Relaxed surfaces of GaNCa (P4/nmm)

Miller indices refer to the conventional cell with roughly a = 3.5 Å, c = 7.5 Å. A slab's termination, or an adsorbate's site, needn't be the most stable one. Unless it was free, the lattice is the bulk crystal's, which may come from another functional.

A (110) slab (10 Ca, 10 Ga and 10 N atoms), relaxed in r2SCAN+rVV10:
30
Lattice="5.0148 0 0 0 7.4839 0 0 0 25.0496" pbc="T T F"
Ga 0 0.647 7.476
Ca 2.507 2.645 7.539
Ca 0 4.839 7.539
Ga 2.507 6.837 7.476
N 0 2.473 7.571
N 2.507 5.011 7.571
Ga 2.507 0.61 10.03
N 2.507 2.454 10.012
Ca 0 2.618 10.036
Ca 2.507 4.866 10.036
N 0 5.03 10.012
Ga 0 6.874 10.03
Ga 0 0.606 12.525
N 0 2.451 12.525
Ca 2.507 2.624 12.525
Ca 0 4.86 12.525
N 2.507 5.033 12.525
Ga 2.507 6.878 12.525
Ga 2.507 0.61 15.019
N 2.507 2.454 15.037
Ca 0 2.618 15.014
Ca 2.507 4.866 15.014
N 0 5.03 15.037
Ga 0 6.874 15.019
N 0 2.473 17.479
Ca 2.507 2.645 17.51
Ca 0 4.839 17.51
N 2.507 5.011 17.479
Ga 0 0.647 17.573
Ga 2.507 6.837 17.573

A (001) slab (4 Ca, 4 Ga and 4 N atoms), relaxed in r2SCAN+rVV10:
12
Lattice="3.546 0 0 0 3.546 0 0 0 27.758" pbc="T T F"
Ca 2.66 2.66 7.512
N 0.887 0.887 7.68
Ga 0.887 0.887 9.523
Ga 2.66 2.66 10.748
N 2.66 2.66 12.59
Ca 0.887 0.887 12.763
Ca 2.66 2.66 14.995
N 0.887 0.887 15.168
Ga 0.887 0.887 17.01
Ga 2.66 2.66 18.235
N 2.66 2.66 20.078
Ca 0.887 0.887 20.246

A (111) slab (10 Ca, 10 Ga and 10 N atoms), relaxed in r2SCAN+rVV10:
30
Lattice="5.0148 0 0 2.5074 7.8928 0 0 0 26.5186" pbc="T T F"
Ga 5.015 0.222 7.485
N 5.015 1.914 8.154
Ca 2.507 2.118 8.199
Ca 5.015 4.192 8.84
N 2.507 4.302 8.93
Ga 2.507 6.111 9.228
Ga 5.015 7.234 9.946
N 2.507 1.117 10.453
Ca 5.015 1.278 10.542
Ca 2.507 3.432 11.23
N 5.015 3.58 11.267
Ga 5.015 5.326 11.856
Ga 2.507 6.47 12.269
N 5.015 0.328 12.85
Ca 2.507 0.499 12.915
Ca 5.015 2.614 13.604
N 2.507 2.786 13.669
Ga 2.507 4.536 14.25
Ga 5.015 5.681 14.662
N 5.015 7.426 15.252
Ca 2.507 7.574 15.289
Ca 2.507 1.836 15.976
N 5.015 1.997 16.066
Ga 5.015 3.772 16.572
Ga 2.507 4.896 17.291
N 2.507 6.705 17.588
Ca 5.015 6.815 17.678
Ca 5.015 0.996 18.32
N 2.507 1.2 18.365
Ga 2.507 2.892 19.033

A (223) slab (20 Ca, 20 Ga and 20 N atoms), relaxed in r2SCAN+rVV10:
60
Lattice="5.0148 0 0 2.5074 16.7517 0 0 0 27.9126" pbc="T T F"
Ga 2.507 16.499 7.952
N 5.015 1.512 8.424
Ca 2.507 1.749 8.484
Ga 2.507 7.823 8.595
Ca 5.015 3.713 9.403
N 2.507 3.826 9.497
N 2.507 9.412 9.483
Ca 5.015 9.61 9.549
Ga 5.015 15.631 9.7
Ga 2.507 5.586 10.026
Ca 2.507 11.583 10.476
N 2.507 0.486 10.628
N 5.015 11.683 10.564
Ca 5.015 0.663 10.793
Ga 5.015 6.613 10.896
Ga 5.015 13.445 11.062
N 5.015 8.306 11.641
Ca 2.507 2.683 11.685
N 5.015 2.815 11.739
Ca 2.507 8.461 11.762
Ga 2.507 14.418 12.076
Ga 5.015 4.468 12.553
Ca 5.015 10.508 12.732
N 2.507 10.645 12.791
N 2.507 16.093 12.865
Ca 5.015 16.249 12.924
Ga 2.507 5.54 13.098
Ga 2.507 12.285 13.636
Ca 5.015 1.515 13.937
N 2.507 7.196 13.911
N 2.507 1.674 14.002
Ca 5.015 7.355 13.975
Ga 5.015 13.337 14.277
Ga 2.507 3.33 14.815
Ca 2.507 9.373 14.989
N 5.015 9.529 15.048
N 5.015 14.977 15.122
Ca 2.507 15.114 15.181
Ga 5.015 4.402 15.36
Ga 5.015 11.204 15.837
Ca 2.507 0.409 16.151
N 5.015 6.055 16.174
Ca 2.507 6.187 16.228
N 5.015 0.564 16.272
Ga 2.507 12.177 16.851
Ga 5.015 2.257 17.017
Ca 5.015 8.208 17.119
N 2.507 8.384 17.285
N 2.507 13.939 17.348
Ca 5.015 14.039 17.436
Ga 2.507 3.285 17.886
Ga 2.507 9.991 18.213
N 2.507 5.044 18.415
Ca 2.507 16.012 18.363
N 5.015 16.21 18.43
Ca 5.015 5.158 18.509
Ga 2.507 1.047 19.318
Ca 2.507 7.122 19.429
N 5.015 7.358 19.488
Ga 5.015 9.123 19.961

A (212) slab (14 Ca, 14 Ga and 14 N atoms), relaxed in r2SCAN+rVV10:
42
Lattice="7.9291 0 0 1.5858 8.1282 0 0 0 25.4931" pbc="T T F"
Ga 9.238 8.046 7.497
Ca 6.973 5.824 7.638
N 9.158 6.395 8.289
N 6.963 3.807 8.539
Ga 6.771 2.029 8.786
Ga 4.511 0.615 9.017
Ca 3.547 6.496 9.133
Ca 1.266 4.126 9.208
N 5.955 6.957 9.506
N 3.538 4.352 10.032
Ga 1.165 1.205 10.484
Ga 3.605 2.57 10.453
Ca 5.951 4.686 10.547
Ca 8.352 7.115 10.519
N 2.802 7.596 11.132
N 8.341 4.907 11.436
Ga 5.895 1.781 11.936
Ca 5.153 7.732 11.956
Ga 8.335 3.197 12.138
Ca 2.79 5.333 12.114
N 5.928 0.054 12.59
N 5.173 5.515 12.903
Ca 0.382 0.236 13.379
Ga 2.765 2.372 13.355
Ca 7.533 5.965 13.537
Ga 5.206 3.788 13.557
N 2.76 0.662 14.057
N 1.955 6.102 14.361
Ca 5.149 0.883 14.946
Ga 7.496 2.999 15.041
Ga 2.007 4.364 15.009
Ca 4.334 6.582 14.974
N 7.563 1.217 15.461
N 6.732 6.741 15.987
Ca 1.905 1.443 16.285
Ca 9.14 7.202 16.36
Ga 6.59 4.954 16.476
Ga 4.33 3.54 16.707
N 4.138 1.762 16.954
N 3.528 7.302 17.204
Ca 5.714 7.873 17.855
Ga 3.448 5.651 17.996

A (112) slab (10 Ca, 10 Ga and 10 N atoms), relaxed in r2SCAN+rVV10:
30
Lattice="5.0148 0 0 0 9.0087 0 0 0 26.8365" pbc="T T F"
Ga 0 8.546 7.895
N 0 1.23 8.582
Ca 2.507 1.454 8.664
Ga 2.507 7.456 9.519
Ca 0 3.3 9.82
N 2.507 3.403 9.913
Ga 2.507 5.104 10.6
N 2.507 8.944 10.632
Ca 0 0.097 10.828
Ga 0 5.958 11.725
Ca 2.507 2.001 11.956
N 0 2.118 12.027
N 0 7.528 12.712
Ca 2.507 7.68 12.77
Ga 0 3.654 13.047
Ga 2.507 4.593 13.789
Ca 0 0.567 14.067
N 2.507 0.719 14.125
N 2.507 6.129 14.81
Ca 0 6.246 14.881
Ga 2.507 2.289 15.111
Ca 2.507 8.15 16.008
Ga 0 3.143 16.236
N 0 8.311 16.204
N 0 4.844 16.923
Ca 2.507 4.947 17.016
Ga 0 0.791 17.318
Ca 0 6.793 18.172
N 2.507 7.017 18.254
Ga 2.507 8.71 18.941

A (211) slab (14 Ca, 14 Ga and 14 N atoms), relaxed in r2SCAN+rVV10:
42
Lattice="7.9291 0 0 -3.1716 7.6501 0 0 0 25.5662" pbc="T T F"
Ca 3.812 5.795 7.603
Ga 1.392 0.369 8.01
N 3.786 3.606 8.094
Ga 3.589 1.817 8.184
N -1.93 6.216 8.322
Ca 6.02 3.824 8.816
Ca 0.379 6.126 9.141
Ga 5.901 0.685 9.383
N 2.765 6.494 9.644
N 0.35 3.858 9.658
Ga 0.391 2.033 9.776
Ca 2.755 4.111 10.245
Ca 5.151 6.494 10.653
Ga 2.78 0.988 10.984
N 5.156 4.14 11.129
N -0.38 6.819 11.34
Ga 5.13 2.327 11.489
Ca -0.398 4.44 11.884
Ca 1.981 6.814 12.165
Ga -0.423 1.295 12.528
N 2.002 4.461 12.68
N 4.342 7.134 12.887
Ga 2.008 2.65 13.038
Ca 4.362 4.781 13.401
Ca -1.188 7.155 13.682
Ga 4.385 1.617 14.077
N -1.206 4.776 14.226
N 1.187 7.454 14.437
Ga -1.195 2.956 14.583
Ca 1.192 5.101 14.913
Ca 3.588 7.484 15.321
Ga 1.195 1.912 15.791
N 1.236 0.087 15.909
N 3.579 5.101 15.922
Ga 3.614 3.26 16.183
Ca -1.964 5.469 16.426
Ca 3.494 0.121 16.75
N 0.345 5.379 17.244
Ga 5.926 2.128 17.382
N 5.729 0.338 17.472
Ga 0.194 3.576 17.556
Ca 2.532 5.8 17.963

A (113) slab (12 Ca, 12 Ga and 12 N atoms), relaxed in r2SCAN+rVV10:
36
Lattice="5.0148 0 0 2.5074 10.611 0 0 0 28.2999" pbc="T T F"
Ga 5.015 0.593 7.057
N 5.015 0.855 8.86
Ca 2.507 0.899 9
Ga 5.015 7.964 9.659
Ca 5.015 2.568 10.471
N 5.015 9.615 10.49
N 2.507 2.599 10.607
Ca 2.507 9.806 10.649
Ga 2.507 6.68 10.98
Ga 2.507 4.144 11.584
Ca 2.507 0.814 12.29
N 5.015 0.905 12.374
N 2.507 7.904 12.378
Ca 5.015 8.038 12.572
Ga 5.015 4.741 12.834
Ga 5.015 2.22 13.673
N 5.015 6.09 14.104
Ca 2.507 9.641 14.081
Ca 2.507 6.194 14.219
N 5.015 9.745 14.196
Ga 2.507 3.005 14.627
Ga 2.507 0.484 15.465
Ca 5.015 7.797 15.728
N 2.507 4.319 15.925
N 2.507 7.932 15.922
Ca 5.015 4.41 16.01
Ga 5.015 1.08 16.716
Ga 2.507 9.155 17.32
N 5.015 2.626 17.693
Ca 2.507 6.029 17.651
Ca 2.507 2.656 17.829
N 5.015 6.22 17.81
Ga 5.015 7.871 18.641
Ca 5.015 4.325 19.3
N 2.507 4.369 19.439
Ga 2.507 4.631 21.243

A (213) slab (16 Ca, 16 Ga and 16 N atoms), relaxed in r2SCAN+rVV10:
48
Lattice="7.9291 0 0 -1.5858 8.8681 0 0 0 27.0771" pbc="T T F"
Ga 6.242 8.562 7.116
Ca 3.754 6.794 8.004
N 5.963 7.449 8.535
Ga 4.359 0.979 8.763
N 3.768 4.968 9.234
Ca 0.344 7.718 9.391
Ga 3.58 3.25 9.742
N 2.734 8.236 9.668
Ca 6.006 5.386 9.832
Ga 1.342 1.948 10.308
N 0.346 5.771 10.627
Ca 5.192 8.593 10.583
Ca 2.768 6.166 11.069
N 1.223 0.306 11.158
Ga 0.407 4.093 11.353
Ga 5.902 2.725 11.542
Ca 3.593 0.535 11.943
N 5.169 6.561 11.888
N 5.948 1.121 12.463
Ca -0.386 7.093 12.51
Ga 2.73 3.546 12.905
Ga 5.166 4.993 12.872
N 1.99 7.4 13.234
Ca 0.388 1.411 13.292
N 2.768 1.958 13.843
Ca 4.37 7.947 13.785
Ga -0.409 4.366 14.205
Ga 2.027 5.812 14.172
Ca 5.143 2.266 14.567
N -1.191 8.237 14.614
Ca 1.165 8.823 15.134
N -0.412 2.798 15.189
Ga -1.144 6.634 15.535
Ga 4.351 5.265 15.724
N 5.12 0.185 15.919
Ca 1.99 3.192 16.008
N 4.411 3.587 16.45
Ca 7.495 0.765 16.494
Ga 3.415 7.411 16.769
Ca 6.68 3.972 17.245
Ga 1.178 6.108 17.336
N 2.023 1.122 17.409
Ca 4.413 1.64 17.686
N 0.989 4.39 17.843
Ga 0.399 8.38 18.314
N 6.723 1.909 18.542
Ca 1.003 2.564 19.074
Ga 6.444 0.796 19.961

A (313) slab (20 Ca, 20 Ga and 20 N atoms), relaxed in r2SCAN+rVV10:
60
Lattice="8.2815 0 0 -1.5183 11.1102 0 0 0 26.1619" pbc="T T F"
Ca -0.315 9.862 7.627
Ga 6.871 0.572 7.735
N 0.236 0.667 8.536
N 1.674 10.114 8.544
Ca -0.383 6.29 8.648
Ga 5.214 8.285 8.784
Ga 3.454 10.228 8.827
N 7.017 8.374 9.299
Ca 2.473 1.014 9.518
N 1.65 6.522 9.506
Ga 3.445 6.599 9.575
Ca -0.285 2.762 9.698
Ga 5.25 4.721 9.861
N 7.023 4.948 10.372
Ca 1.044 8.681 10.389
Ca 6.461 10.535 10.613
N 1.806 3.034 10.656
Ga 5.357 1.272 10.822
Ga 3.528 3.361 11.204
Ca 1.034 5.242 11.442
N 7.051 1.561 11.526
Ca 6.462 7.127 11.62
N 0.348 10.816 11.574
Ga 3.892 8.99 11.788
Ga 2.028 11.032 12.323
N 5.576 9.232 12.515
Ca 0.986 1.837 12.565
N 0.352 7.407 12.585
Ca 6.457 3.714 12.651
Ga 3.873 5.588 12.92
Ga 2.061 7.673 13.242
Ca -0.522 9.546 13.511
Ca 6.466 0.313 13.597
N 0.358 4.028 13.647
N 5.583 5.854 13.577
Ga 3.907 2.228 13.839
Ga 2.043 4.271 14.374
Ca -0.528 6.133 14.542
N 0.402 0.59 14.636
N 5.586 2.445 14.588
Ca 4.901 8.018 14.72
Ga 2.407 9.9 14.958
Ga 2.096 0.878 15.339
Ca 7.756 2.725 15.549
N 4.128 10.226 15.506
Ca 4.89 4.58 15.773
N -1.088 8.312 15.79
Ga 0.685 8.54 16.301
Ca 6.22 10.498 16.464
Ca 4.98 1.137 16.644
Ga 2.489 6.662 16.587
N 4.284 6.739 16.656
N 7.199 4.886 16.863
Ga 2.481 3.032 17.335
Ga 0.72 4.976 17.378
Ca 6.317 6.97 17.514
N 7.217 1.483 17.626
N 4.261 3.147 17.618
Ga 0.582 1.579 18.427
Ca 6.25 3.399 18.535

A (312) slab (20 Ca, 20 Ga and 20 N atoms), relaxed in r2SCAN+rVV10:
60
Lattice="9.0087 0 0 3.4256 9.7247 0 0 0 26.4016" pbc="T T F"
Ca 6.999 0.437 7.654
Ga 4.59 9.433 8.222
N 8.546 9.121 8.295
Ga 6.931 8.342 8.507
N 11.951 8.715 8.627
Ca 5.531 3.719 8.699
Ga 2.042 1.959 9.132
Ga 8.659 2.957 9.143
N 3.677 2.676 9.283
Ca 9.889 7.499 9.323
N 7.055 2.05 9.432
Ca 4.022 6.852 9.777
Ca 4.955 0.868 10.236
Ga 7.141 6.103 10.155
N 2.069 5.772 10.464
N 5.595 5.143 10.576
Ga 9.554 4.8 10.741
Ca 8.264 0.191 10.791
Ca 3.535 3.974 11.308
Ga 5.767 9.072 11.257
N 9.692 8.769 11.441
Ca 6.838 3.294 11.825
N 4.21 8.197 11.763
Ga 8.146 7.886 11.973
Ga 9.879 2.52 12.324
N 4.845 2.133 12.488
Ca 11.178 7.053 12.503
N 8.347 1.597 12.797
Ga 3.287 1.247 12.946
Ca 5.447 6.341 12.9
Ca 6.353 0.433 13.502
Ga 8.513 5.528 13.455
N 3.453 5.177 13.605
N 6.955 4.642 13.914
Ca 4.048 9.447 13.899
Ga 1.921 4.254 14.077
Ga 7.08 8.613 14.429
Ca 4.963 3.48 14.576
N 11.016 8.302 14.638
N 5.534 7.73 14.961
Ca 8.265 2.801 15.093
Ga 9.459 7.427 15.145
Ca 3.536 6.583 15.611
Ga 2.247 1.975 15.661
N 6.205 1.632 15.826
N 0.722 1.003 15.937
Ga 4.66 0.672 16.246
Ca 6.845 5.906 16.166
Ca 11.204 9.647 16.625
N 4.745 4.724 16.969
N 8.123 4.099 17.119
Ca 5.337 9 17.078
Ga 3.141 3.817 17.259
Ga 9.759 4.816 17.27
Ca 6.269 3.056 17.703
N 3.275 7.784 17.774
Ga 8.295 8.158 17.895
N 6.68 7.378 18.107
Ga 10.636 7.066 18.18
Ca 4.801 6.338 18.748
